Relaxed structures: Fd-3m Si(100) on Ibam SiS2(110)

4 cells of Si(100) on 2 of SiS2(110), with [001] along [001]; the film is strained by +1.7% and +1.4% in the plane and −1.3% along its normal. The learned potential PET-MAD placed the film on the substrate, for up to three pairs of terminations. DFT then relaxed up to 6 Å on each side of the interface, with the rest of the substrate held and the rest of the film rigid, and the same atoms of each slab alone.

The interface (H8S32Si84), relaxed in r2SCAN+rVV10:
124
Lattice="5.5245 0 0 0 11.0119 0 0 0 56" pbc="T T F"
S 5.522 2.63 6.778
S 2.76 8.136 6.778
S 2.758 4.526 8.01
S 5.52 10.031 8.01
Si 1.377 2.942 8.373
Si 4.142 2.942 8.372
Si 1.38 8.448 8.372
Si 4.139 8.447 8.373
S 2.76 1.352 8.712
S 5.523 6.858 8.712
S 5.521 3.262 9.965
S 2.759 8.768 9.965
S 2.762 5.273 11.65
S 0 10.779 11.65
S 2.762 1.712 12.793
S 0 7.218 12.793
Si 1.381 0.148 13.228
Si 4.143 0.148 13.228
Si 1.381 5.654 13.228
Si 4.143 5.654 13.228
S 0 4.09 13.663
S 2.762 9.596 13.663
S 0 0.529 14.806
S 2.762 6.035 14.806
S 2.762 2.446 16.46
S 0 7.952 16.46
S 0 4.391 17.604
S 2.762 9.897 17.604
Si 1.381 2.827 18.038
Si 4.143 2.827 18.038
Si 1.381 8.333 18.038
Si 4.143 8.333 18.038
S 0 1.263 18.473
S 2.762 6.769 18.473
S 2.761 3.189 19.625
S 5.524 8.746 19.611
S 5.419 5.302 21.102
S 2.653 7.483 22.047
Si 1.276 5.951 22.595
Si 4.037 5.957 22.593
S 2.569 0.029 22.82
S 2.659 4.442 23.176
S 0.08 1.999 23.305
Si 4.074 0.797 24.062
S 5.421 6.566 24.09
Si 1.141 0.419 24.355
S 5.102 10.006 24.605
S 3.315 2.17 25.58
Si 4.905 3.659 26.368
Si 2.355 6.605 26.538
Si 1.901 0.809 26.559
Si 3.951 8.189 27.036
Si 0.4 2.121 27.844
Si 3.317 4.78 27.754
Si 0.542 7.477 27.798
Si 3.14 10.245 27.836
Si 4.594 0.639 29.133
Si 1.877 3.451 29.136
Si 4.664 6.101 29.174
Si 1.745 8.939 29.215
Si 3.227 2.041 30.48
Si 0.501 4.764 30.54
Si 3.231 7.533 30.476
Si 0.421 10.323 30.546
Si 1.847 0.658 31.856
Si 4.609 3.41 31.856
Si 1.847 6.163 31.856
Si 4.609 8.916 31.856
Si 0.465 2.034 33.196
Si 3.228 4.787 33.196
Si 0.465 7.54 33.196
Si 3.228 10.293 33.196
Si 4.609 0.658 34.536
Si 1.847 3.41 34.536
Si 4.609 6.163 34.536
Si 1.847 8.916 34.536
Si 3.228 2.034 35.876
Si 0.465 4.787 35.876
Si 3.228 7.54 35.876
Si 0.465 10.293 35.876
Si 1.847 0.658 37.216
Si 4.609 3.41 37.216
Si 1.847 6.163 37.216
Si 4.609 8.916 37.216
Si 0.465 2.034 38.556
Si 3.228 4.787 38.556
Si 0.465 7.54 38.556
Si 3.228 10.293 38.556
Si 4.609 0.658 39.896
Si 1.847 3.41 39.896
Si 4.609 6.163 39.896
Si 1.847 8.916 39.896
Si 3.228 2.034 41.236
Si 0.465 4.787 41.236
Si 3.228 7.54 41.236
Si 0.465 10.293 41.236
Si 1.847 0.658 42.576
Si 4.609 3.41 42.576
Si 1.847 6.163 42.576
Si 4.609 8.916 42.576
Si 0.469 2.039 43.912
Si 3.231 4.792 43.912
Si 0.469 7.545 43.912
Si 3.231 10.298 43.912
Si 4.631 0.644 45.252
Si 1.869 3.397 45.252
Si 4.631 6.15 45.252
Si 1.869 8.903 45.252
Si 3.253 2.021 46.593
Si 0.491 4.774 46.593
Si 3.253 7.527 46.593
Si 0.491 10.28 46.593
Si 1.648 0.871 47.867
Si 4.41 3.624 47.867
Si 1.648 6.377 47.867
Si 4.41 9.13 47.867
H 0.614 1.906 48.119
H 3.376 4.659 48.119
H 0.614 7.412 48.119
H 3.376 10.165 48.119
H 2.069 0.446 49.226
H 4.831 3.199 49.226
H 2.069 5.952 49.226
H 4.831 8.704 49.226

The strained slab of Fd-3m Si(100) alone (H8Si68), relaxed in r2SCAN+rVV10:
76
Lattice="5.5245 0 0 0 11.0119 0 0 0 35.84" pbc="T T F"
Si 1.251 0.075 6.714
Si 5.186 3.998 6.676
Si 1.252 5.581 6.714
Si 5.185 9.504 6.676
Si 0.461 2.047 7.687
Si 3.229 4.794 7.683
Si 0.461 7.553 7.686
Si 3.228 10.3 7.683
Si 4.543 0.729 9.067
Si 1.91 3.355 9.067
Si 4.543 6.236 9.067
Si 1.91 8.861 9.066
Si 0.464 4.794 10.36
Si 0.464 10.3 10.36
Si 3.226 2.042 10.489
Si 3.226 7.548 10.489
Si 1.845 0.665 11.771
Si 4.608 3.417 11.771
Si 1.845 6.17 11.771
Si 4.608 8.923 11.771
Si 0.464 2.041 13.111
Si 3.227 4.794 13.111
Si 0.464 7.547 13.111
Si 3.227 10.3 13.111
Si 4.608 0.665 14.451
Si 1.845 3.417 14.451
Si 4.608 6.17 14.451
Si 1.845 8.923 14.451
Si 3.227 2.041 15.791
Si 0.464 4.794 15.791
Si 3.227 7.547 15.791
Si 0.464 10.3 15.791
Si 1.845 0.665 17.131
Si 4.608 3.417 17.131
Si 1.845 6.17 17.131
Si 4.608 8.923 17.131
Si 0.464 2.041 18.471
Si 3.227 4.794 18.471
Si 0.464 7.547 18.471
Si 3.227 10.3 18.471
Si 4.608 0.665 19.811
Si 1.845 3.417 19.811
Si 4.608 6.17 19.811
Si 1.845 8.923 19.811
Si 3.227 2.041 21.151
Si 0.464 4.794 21.151
Si 3.227 7.547 21.151
Si 0.464 10.3 21.151
Si 1.845 0.665 22.491
Si 4.608 3.417 22.491
Si 1.845 6.17 22.491
Si 4.608 8.923 22.491
Si 0.468 2.046 23.827
Si 3.23 4.799 23.827
Si 0.468 7.552 23.827
Si 3.23 10.305 23.827
Si 4.63 0.651 25.168
Si 1.868 3.405 25.168
Si 4.63 6.157 25.168
Si 1.868 8.91 25.168
Si 3.252 2.028 26.508
Si 0.489 4.781 26.508
Si 3.252 7.534 26.508
Si 0.489 10.287 26.508
Si 1.647 0.878 27.782
Si 4.409 3.631 27.782
Si 1.647 6.384 27.782
Si 4.409 9.137 27.782
H 0.613 1.913 28.034
H 3.375 4.666 28.034
H 0.613 7.419 28.034
H 3.375 10.172 28.034
H 2.068 0.453 29.141
H 4.83 3.206 29.141
H 2.068 5.958 29.141
H 4.83 8.711 29.141
